Relaxed structures from a DFT study of CO2 adsorbed on Rh(111) precovered with 9.9 CO per nm²

They can include metastable forms and reference structures, such as a clean host or a free molecule. Learned potentials proposed many of the starting structures, and made any amorphous part.

A slab (C11O12Rh64), relaxed in rev-vdW-DF2 with the first 32 atoms held:
87
Lattice="10.7803 0 0 -5.3901 9.336 0 0 0 25" pbc="T T F"
Rh 0 1.556 6
Rh 2.695 1.556 6
Rh 5.39 1.556 6
Rh 8.085 1.556 6
Rh -1.347 3.89 6
Rh 1.347 3.89 6
Rh 4.043 3.89 6
Rh 6.738 3.89 6
Rh -2.695 6.224 6
Rh 0 6.224 6
Rh 2.695 6.224 6
Rh 5.39 6.224 6
Rh -4.043 8.558 6
Rh -1.348 8.558 6
Rh 1.348 8.558 6
Rh 4.043 8.558 6
Rh 1.347 0.778 8.2
Rh 4.043 0.778 8.2
Rh 6.738 0.778 8.2
Rh 9.433 0.778 8.2
Rh 0 3.112 8.2
Rh 2.695 3.112 8.2
Rh 5.39 3.112 8.2
Rh 8.085 3.112 8.2
Rh -1.347 5.446 8.2
Rh 1.347 5.446 8.2
Rh 4.043 5.446 8.2
Rh 6.738 5.446 8.2
Rh -2.695 7.78 8.2
Rh 0 7.78 8.2
Rh 2.695 7.78 8.2
Rh 5.39 7.78 8.2
Rh 5.381 0.001 10.382
Rh 8.086 0 10.363
Rh 10.772 0 10.358
Rh 1.34 2.342 10.364
Rh 4.042 2.334 10.368
Rh 6.732 2.341 10.382
Rh 9.415 2.342 10.371
Rh 0.002 4.667 10.368
Rh 2.685 4.671 10.365
Rh 5.394 4.668 10.376
Rh 8.072 4.671 10.382
Rh -1.356 7.012 10.382
Rh 1.331 7.014 10.371
Rh 4.038 7.009 10.358
Rh 6.733 7.005 10.368
Rh -2.693 9.333 10.376
Rh 1.337 3.896 12.512
Rh 4.036 8.562 12.49
Rh 2.667 1.566 12.64
Rh 5.367 1.57 12.593
Rh -1.34 3.898 12.645
Rh 4.02 3.909 12.641
Rh -2.699 6.226 12.629
Rh -0.003 6.214 12.646
Rh 8.081 1.539 12.677
Rh -0.004 1.552 12.67
Rh 6.73 3.886 12.667
Rh 2.697 6.229 12.671
Rh 5.367 6.24 12.65
Rh -4.068 8.57 12.651
Rh -1.347 8.567 12.667
Rh 1.36 8.57 12.677
C 3.987 2.366 14.042
C 1.287 0.8 14.114
C -1.282 2.326 14.096
C -1.287 5.412 14.102
C 3.99 5.484 14.116
C 1.388 6.95 14.097
C 6.66 7.047 14.075
C 7.052 0.597 14.171
C 6.729 3.862 14.522
C -1.328 8.579 14.522
O 4.051 2.328 15.221
O 1.345 3.899 15.151
O 6.94 0.661 15.335
O 1.322 0.794 15.29
O -1.298 2.352 15.274
O -1.335 5.438 15.276
O 4.018 5.459 15.291
O 1.356 6.953 15.274
O 6.707 7.019 15.251
O 6.736 3.848 15.667
O -1.313 8.581 15.667
C 1.503 3.729 16.303
O 1.655 3.567 17.443

A slab (C11O12Rh64), relaxed in rev-vdW-DF2 with the first 32 atoms held:
87
Lattice="10.7803 0 0 -5.3901 9.336 0 0 0 25" pbc="T T F"
Rh 0 1.556 6
Rh 2.695 1.556 6
Rh 5.39 1.556 6
Rh 8.085 1.556 6
Rh -1.347 3.89 6
Rh 1.347 3.89 6
Rh 4.043 3.89 6
Rh 6.738 3.89 6
Rh -2.695 6.224 6
Rh 0 6.224 6
Rh 2.695 6.224 6
Rh 5.39 6.224 6
Rh -4.043 8.558 6
Rh -1.348 8.558 6
Rh 1.348 8.558 6
Rh 4.043 8.558 6
Rh 1.347 0.778 8.2
Rh 4.043 0.778 8.2
Rh 6.738 0.778 8.2
Rh 9.433 0.778 8.2
Rh 0 3.112 8.2
Rh 2.695 3.112 8.2
Rh 5.39 3.112 8.2
Rh 8.085 3.112 8.2
Rh -1.347 5.446 8.2
Rh 1.347 5.446 8.2
Rh 4.043 5.446 8.2
Rh 6.738 5.446 8.2
Rh -2.695 7.78 8.2
Rh 0 7.78 8.2
Rh 2.695 7.78 8.2
Rh 5.39 7.78 8.2
Rh 2.694 0.002 10.371
Rh 5.381 0 10.389
Rh 10.775 0.005 10.373
Rh 1.344 2.342 10.362
Rh 4.044 2.335 10.361
Rh 6.734 2.344 10.389
Rh 9.413 2.335 10.361
Rh 0.008 4.664 10.362
Rh 2.687 4.668 10.364
Rh 5.387 4.668 10.371
Rh 8.082 4.669 10.373
Rh -1.35 7.005 10.373
Rh 1.338 7.017 10.364
Rh 4.036 7.003 10.372
Rh 6.729 7.005 10.356
Rh 2.699 9.334 10.388
Rh 1.339 3.893 12.504
Rh 2.682 1.569 12.644
Rh 5.39 1.558 12.639
Rh 8.076 1.557 12.638
Rh -1.339 3.898 12.648
Rh -2.705 6.233 12.565
Rh 5.398 6.232 12.558
Rh -4.043 8.564 12.581
Rh 1.344 8.567 12.635
Rh 0.006 1.565 12.651
Rh 4.026 3.898 12.661
Rh 6.73 3.933 12.68
Rh -0.002 6.214 12.652
Rh 2.695 6.217 12.669
Rh -1.381 8.545 12.68
Rh 4.07 8.54 12.666
C 6.729 0.794 14.094
C 1.335 0.865 14.07
C 4.002 2.349 14.08
C -1.31 2.361 14.072
C 3.861 5.349 14.107
C -1.252 5.388 14.079
C 1.335 6.951 14.083
C 6.718 4.031 14.529
C -1.463 8.499 14.53
C 4.131 8.491 14.518
O 1.338 0.746 15.243
O -1.387 5.462 15.246
O 6.729 0.788 15.27
O -1.336 2.346 15.253
O 4.018 2.326 15.259
O 1.331 3.901 15.263
O 4.016 5.434 15.269
O 1.328 6.998 15.26
O 6.714 4.065 15.676
O -1.49 8.482 15.676
O 4.154 8.471 15.664
C 1.224 3.578 16.388
O 1.121 3.267 17.503

A slab (C11O12Rh64), relaxed in rev-vdW-DF2 with the first 32 atoms held:
87
Lattice="10.7803 0 0 -5.3901 9.336 0 0 0 25" pbc="T T F"
Rh 0 1.556 6
Rh 2.695 1.556 6
Rh 5.39 1.556 6
Rh 8.085 1.556 6
Rh -1.347 3.89 6
Rh 1.347 3.89 6
Rh 4.043 3.89 6
Rh 6.738 3.89 6
Rh -2.695 6.224 6
Rh 0 6.224 6
Rh 2.695 6.224 6
Rh 5.39 6.224 6
Rh -4.043 8.558 6
Rh -1.348 8.558 6
Rh 1.348 8.558 6
Rh 4.043 8.558 6
Rh 1.347 0.778 8.2
Rh 4.043 0.778 8.2
Rh 6.738 0.778 8.2
Rh 9.433 0.778 8.2
Rh 0 3.112 8.2
Rh 2.695 3.112 8.2
Rh 5.39 3.112 8.2
Rh 8.085 3.112 8.2
Rh -1.347 5.446 8.2
Rh 1.347 5.446 8.2
Rh 4.043 5.446 8.2
Rh 6.738 5.446 8.2
Rh -2.695 7.78 8.2
Rh 0 7.78 8.2
Rh 2.695 7.78 8.2
Rh 5.39 7.78 8.2
Rh 1.339 2.344 10.375
Rh 4.031 2.345 10.361
Rh 6.737 2.347 10.366
Rh 9.425 2.341 10.359
Rh 0.004 4.662 10.373
Rh 2.687 4.67 10.379
Rh 5.393 4.668 10.383
Rh 8.076 4.668 10.379
Rh -1.357 7.004 10.367
Rh 1.341 7.004 10.358
Rh 4.041 7.007 10.385
Rh 6.723 7.004 10.363
Rh -2.696 9.332 10.368
Rh -0.013 9.334 10.357
Rh 2.706 9.334 10.367
Rh 5.381 9.335 10.381
Rh -1.329 8.574 12.518
Rh 2.693 1.539 12.642
Rh 5.395 1.541 12.58
Rh 0.006 1.552 12.636
Rh 8.066 1.552 12.583
Rh -1.348 3.905 12.633
Rh 4.041 3.898 12.644
Rh -0.022 6.232 12.649
Rh 2.693 6.225 12.645
Rh 5.38 6.222 12.642
Rh -4.034 8.562 12.643
Rh 1.324 8.576 12.579
Rh 1.344 3.893 12.659
Rh 6.735 3.86 12.662
Rh -2.696 6.232 12.652
Rh 4.006 8.576 12.665
C -1.343 2.344 14.018
C 4.048 2.255 14.03
C 1.281 7.051 14.033
C 1.388 0.748 14.094
C -1.371 5.544 14.105
C 4.034 5.458 14.095
C -4.017 7.027 14.072
C 6.729 3.805 14.516
C 1.337 3.9 14.515
C 3.949 8.614 14.518
O 4.138 2.238 15.208
O 9.354 2.299 15.197
O 1.308 7.143 15.211
O -1.305 8.601 15.18
O 1.368 0.762 15.272
O -1.365 5.503 15.282
O 4.031 5.455 15.272
O -4.038 7.021 15.252
O 6.729 3.789 15.662
O 1.335 3.903 15.661
O 3.934 8.625 15.664
C -1.599 8.429 16.305
O -1.876 8.268 17.421

A slab (C11O12Rh64), relaxed in rev-vdW-DF2 with the first 32 atoms held:
87
Lattice="10.7803 0 0 -5.3901 9.336 0 0 0 25" pbc="T T F"
Rh 0 1.556 6
Rh 2.695 1.556 6
Rh 5.39 1.556 6
Rh 8.085 1.556 6
Rh -1.347 3.89 6
Rh 1.347 3.89 6
Rh 4.043 3.89 6
Rh 6.738 3.89 6
Rh -2.695 6.224 6
Rh 0 6.224 6
Rh 2.695 6.224 6
Rh 5.39 6.224 6
Rh -4.043 8.558 6
Rh -1.348 8.558 6
Rh 1.348 8.558 6
Rh 4.043 8.558 6
Rh 1.347 0.778 8.2
Rh 4.043 0.778 8.2
Rh 6.738 0.778 8.2
Rh 9.433 0.778 8.2
Rh 0 3.112 8.2
Rh 2.695 3.112 8.2
Rh 5.39 3.112 8.2
Rh 8.085 3.112 8.2
Rh -1.347 5.446 8.2
Rh 1.347 5.446 8.2
Rh 4.043 5.446 8.2
Rh 6.738 5.446 8.2
Rh -2.695 7.78 8.2
Rh 0 7.78 8.2
Rh 2.695 7.78 8.2
Rh 5.39 7.78 8.2
Rh -0.001 0.001 10.368
Rh 2.689 0.007 10.382
Rh 5.372 0.008 10.371
Rh 8.078 0.008 10.364
Rh 1.351 2.334 10.376
Rh 4.029 2.337 10.382
Rh 6.739 2.333 10.368
Rh 9.422 2.337 10.364
Rh -0.004 4.675 10.358
Rh 2.691 4.67 10.368
Rh 5.381 4.678 10.382
Rh 8.069 4.68 10.371
Rh -1.347 7.002 10.363
Rh 1.34 7.002 10.358
Rh 4.045 6.999 10.376
Rh 6.729 7.003 10.382
Rh 8.075 1.562 12.512
Rh -0.007 6.228 12.491
Rh -0.023 1.576 12.641
Rh 5.397 1.564 12.646
Rh 1.324 3.906 12.65
Rh 4.039 3.892 12.629
Rh 6.735 3.88 12.646
Rh -4.066 8.572 12.593
Rh 4.014 8.568 12.639
Rh 2.688 1.552 12.667
Rh -1.346 3.895 12.671
Rh -2.682 6.237 12.677
Rh 2.67 6.237 12.652
Rh 5.391 6.233 12.667
Rh -1.352 8.541 12.677
Rh 1.344 8.554 12.67
C 10.723 0.032 14.041
C -0.054 3.15 14.116
C 5.453 3.076 14.102
C -2.656 4.614 14.097
C 2.617 4.713 14.074
C 2.633 7.8 14.115
C 0.066 9.328 14.096
C -2.377 7.596 14.172
C 2.687 1.527 14.522
C 5.411 6.245 14.522
O 8.083 1.566 15.152
O -5.382 9.329 15.22
O 5.44 0.018 15.274
O -0.025 3.125 15.292
O 5.405 3.103 15.276
O 8.094 4.618 15.274
O 2.665 4.684 15.251
O -2.487 7.66 15.336
O 2.669 7.794 15.291
O 2.693 1.512 15.667
O 5.426 6.247 15.667
C 8.214 1.401 16.308
O 8.339 1.244 17.452

A slab (C11O12Rh64), relaxed in rev-vdW-DF2 with the first 32 atoms held:
87
Lattice="10.7803 0 0 -5.3901 9.336 0 0 0 25" pbc="T T F"
Rh 0 1.556 6
Rh 2.695 1.556 6
Rh 5.39 1.556 6
Rh 8.085 1.556 6
Rh -1.347 3.89 6
Rh 1.347 3.89 6
Rh 4.043 3.89 6
Rh 6.738 3.89 6
Rh -2.695 6.224 6
Rh 0 6.224 6
Rh 2.695 6.224 6
Rh 5.39 6.224 6
Rh -4.043 8.558 6
Rh -1.348 8.558 6
Rh 1.348 8.558 6
Rh 4.043 8.558 6
Rh 1.347 0.778 8.2
Rh 4.043 0.778 8.2
Rh 6.738 0.778 8.2
Rh 9.433 0.778 8.2
Rh 0 3.112 8.2
Rh 2.695 3.112 8.2
Rh 5.39 3.112 8.2
Rh 8.085 3.112 8.2
Rh -1.347 5.446 8.2
Rh 1.347 5.446 8.2
Rh 4.043 5.446 8.2
Rh 6.738 5.446 8.2
Rh -2.695 7.78 8.2
Rh 0 7.78 8.2
Rh 2.695 7.78 8.2
Rh 5.39 7.78 8.2
Rh 2.694 0.002 10.371
Rh 5.381 -0.001 10.389
Rh 10.775 0.005 10.372
Rh 1.344 2.342 10.362
Rh 4.044 2.334 10.36
Rh 6.734 2.344 10.389
Rh 9.413 2.336 10.362
Rh 0.007 4.664 10.363
Rh 2.687 4.668 10.364
Rh 5.387 4.669 10.371
Rh 8.082 4.669 10.373
Rh -1.35 7.005 10.373
Rh 1.337 7.017 10.364
Rh 4.036 7.004 10.372
Rh 6.73 7.005 10.357
Rh 2.699 9.334 10.389
Rh 1.341 3.893 12.505
Rh 2.682 1.569 12.643
Rh 5.39 1.558 12.639
Rh 8.076 1.557 12.638
Rh -2.71 6.235 12.558
Rh 5.393 6.231 12.564
Rh -4.044 8.565 12.582
Rh 1.344 8.567 12.634
Rh 0.006 1.565 12.651
Rh -1.34 3.899 12.653
Rh 4.026 3.898 12.655
Rh 6.731 3.933 12.681
Rh -0.003 6.215 12.655
Rh 2.695 6.218 12.664
Rh -1.382 8.543 12.68
Rh 4.069 8.542 12.666
C 6.726 0.796 14.094
C 1.336 0.86 14.068
C -1.306 2.36 14.075
C 4.005 2.35 14.076
C -1.22 5.372 14.088
C 3.891 5.366 14.095
C 1.34 6.952 14.082
C 6.727 4.032 14.53
C -1.463 8.494 14.53
C 4.129 8.497 14.518
O 1.341 0.744 15.242
O 1.337 3.906 15.237
O 6.727 0.789 15.27
O -1.332 2.341 15.255
O 4.018 2.333 15.256
O 4.035 5.444 15.261
O -1.368 5.454 15.252
O 1.337 6.999 15.26
O 6.728 4.066 15.676
O -1.488 8.474 15.676
O 4.152 8.479 15.665
C 1.382 3.582 16.366
O 1.425 3.272 17.485
